Relaxed crystal structures

ZnSiSb2 (I-42d), relaxed in r2SCAN+rVV10:
{"group": "I-42d", "cell": {"a": 6.038, "c": 11.898}, "sites": [["Zn", "4a", 0, 0, 0], ["Si", "4b", 0, 0, 0.5], ["Sb", "8d", 0.2541, 0.25, 0.125]]}

La2Rh4SnSb3 (P-4m2), relaxed in r2SCAN+rVV10:
{"group": "P-4m2", "cell": {"a": 4.505, "c": 10.578}, "sites": [["La", "2g", 0, 0.5, 0.2483], ["Rh", "1a", 0, 0, 0], ["Rh", "1b", 0.5, 0.5, 0], ["Rh", "2g", 0, 0.5, 0.6264], ["Sn", "1c", 0.5, 0.5, 0.5], ["Sb", "1d", 0, 0, 0.5], ["Sb", "2g", 0, 0.5, 0.8692]]}

RbCu2Sb2 (C2/m), relaxed in r2SCAN+rVV10:
{"group": "C2/m", "cell": {"a": 13.143, "b": 4.213, "c": 4.75, "beta": 104.8}, "sites": [["Rb", "2a", 0, 0, 0], ["Cu", "4i", 0.2534, 0, 0.8606], ["Sb", "4i", 0.3371, 0, 0.4194]]}

RbCu2Sb2 (I4/mmm), relaxed in r2SCAN+rVV10:
{"group": "I4/mmm", "cell": {"a": 4.581, "c": 11.257}, "sites": [["Rb", "2a", 0, 0, 0], ["Cu", "4d", 0, 0.5, 0.25], ["Sb", "4e", 0, 0, 0.3661]]}

BaRhSb2 (Cmcm), relaxed in r2SCAN+rVV10:
{"group": "Cmcm", "cell": {"a": 4.838, "b": 18.488, "c": 4.829}, "sites": [["Ba", "4c", 0, 0.1063, 0.25], ["Rh", "4c", 0, 0.3108, 0.25], ["Sb", "4c", 0, 0.4518, 0.25], ["Sb", "4c", 0, 0.7496, 0.25]]}

Rh4GeSb3 (Pm), relaxed in r2SCAN+rVV10:
{"group": "Pm", "cell": {"a": 5.824, "b": 3.807, "c": 6.335, "beta": 90.34}, "sites": [["Rh", "1a", 0, 0, 0], ["Rh", "1a", 0.4928, 0, 0.8763], ["Rh", "1b", 0.0097, 0.5, 0.3768], ["Rh", "1b", 0.495, 0.5, 0.4758], ["Ge", "1a", 0.297, 0, 0.2752], ["Sb", "1a", 0.7999, 0, 0.589], ["Sb", "1b", 0.1919, 0.5, 0.7745], ["Sb", "1b", 0.6851, 0.5, 0.0975]]}

RbRh2Sb2 (I4/mmm), relaxed in r2SCAN+rVV10:
{"group": "I4/mmm", "cell": {"a": 4.165, "c": 14.886}, "sites": [["Rb", "2a", 0, 0, 0], ["Rh", "4d", 0, 0.5, 0.25], ["Sb", "4e", 0, 0, 0.3518]]}
